Relaxed structures: Fm-3m Th(111) on P63/mmc Hf(0001)

7 cells of Th(111) on 9 of Hf(0001), with [3-1-2] along [11-20]; the film is strained by +1.6% and +1.6% in the plane and +1.1% along its normal. The learned potential PET-MAD placed the film on the substrate, for up to three pairs of terminations. DFT then relaxed up to 6 Å on each side of the interface, with the rest of the substrate held and the rest of the film rigid, and the same atoms of each slab alone.

The interface (Hf45Th28), relaxed in r2SCAN+rVV10:
73
Lattice="9.5482 0 0 -4.7741 8.269 0 0 0 34.56" pbc="T T F"
Hf 1.588 0.919 6.649
Hf 4.771 0.919 6.649
Hf 7.953 0.919 6.649
Hf -0.003 3.675 6.649
Hf 3.179 3.675 6.649
Hf 6.362 3.675 6.649
Hf -1.595 6.431 6.649
Hf 1.588 6.431 6.649
Hf 4.771 6.431 6.649
Hf -0.001 1.836 9.069
Hf 3.182 1.836 9.069
Hf 6.365 1.836 9.069
Hf -1.592 4.593 9.069
Hf 1.591 4.593 9.069
Hf 4.773 4.593 9.069
Hf -3.183 7.349 9.069
Hf -0.001 7.349 9.069
Hf 3.182 7.349 9.069
Hf 1.591 0.919 11.632
Hf 4.774 0.919 11.632
Hf 7.957 0.919 11.632
Hf 0 3.675 11.632
Hf 3.183 3.675 11.632
Hf 6.365 3.675 11.632
Hf -1.591 6.431 11.632
Hf 1.591 6.431 11.632
Hf 4.774 6.431 11.632
Hf 0.007 1.81 14.147
Hf -1.592 4.589 14.138
Hf 4.73 4.624 14.148
Hf -3.187 7.352 14.136
Hf 0.005 7.364 14.132
Hf 3.215 1.851 14.155
Hf 6.386 1.858 14.152
Hf 1.577 4.554 14.15
Hf 3.161 7.368 14.153
Hf -1.576 6.436 16.495
Hf 1.673 0.926 16.584
Hf 4.9 0.862 16.612
Hf 7.96 0.927 16.644
Hf -0.117 3.596 16.586
Hf 6.297 3.752 16.574
Hf 1.564 6.352 16.568
Hf 4.772 6.551 16.593
Hf 3.169 3.675 16.692
Th 0.323 0.537 19.448
Th 3.705 1.706 19.413
Th 1.107 4.085 19.405
Th 4.491 5.191 19.414
Th 1.788 7.654 19.445
Th 7.214 2.77 19.452
Th -1.657 6.405 19.493
Th 1.749 2.043 22.275
Th 5.161 3.219 22.264
Th -0.955 4.401 22.28
Th 2.45 5.592 22.275
Th -3.695 6.767 22.297
Th -0.272 7.972 22.281
Th 7.914 0.868 22.351
Th 2.446 0.095 25.139
Th 5.856 1.277 25.139
Th -0.282 2.458 25.139
Th 3.128 3.639 25.139
Th 6.538 4.821 25.139
Th 0.4 6.002 25.139
Th 3.81 7.183 25.139
Th 0.392 0.495 27.904
Th 3.802 1.677 27.904
Th 7.212 2.858 27.904
Th 1.074 4.039 27.904
Th 4.484 5.22 27.904
Th -1.655 6.402 27.904
Th 1.756 7.583 27.904

The strained slab of Fm-3m Th(111) alone (Th28), relaxed in r2SCAN+rVV10:
28
Lattice="9.5482 0 0 -4.7741 8.269 0 0 0 21.6" pbc="T T F"
Th 0.395 0.523 6.592
Th 3.81 1.702 6.591
Th 7.216 2.882 6.592
Th 1.08 4.066 6.591
Th 4.49 5.243 6.592
Th -1.647 6.433 6.593
Th 1.763 7.61 6.592
Th 7.902 0.883 9.406
Th 1.764 2.064 9.403
Th 5.173 3.245 9.406
Th -0.965 4.426 9.402
Th 2.445 5.609 9.404
Th -3.693 6.789 9.403
Th -0.282 7.97 9.406
Th 2.469 0.1 12.242
Th 5.879 1.281 12.242
Th -0.259 2.462 12.242
Th 3.151 3.644 12.242
Th 6.561 4.825 12.242
Th 0.423 6.006 12.242
Th 3.833 7.187 12.242
Th 0.415 0.499 15.008
Th 3.825 1.681 15.008
Th 7.235 2.862 15.008
Th 1.097 4.043 15.008
Th 4.507 5.225 15.008
Th -1.631 6.406 15.008
Th 1.779 7.587 15.008
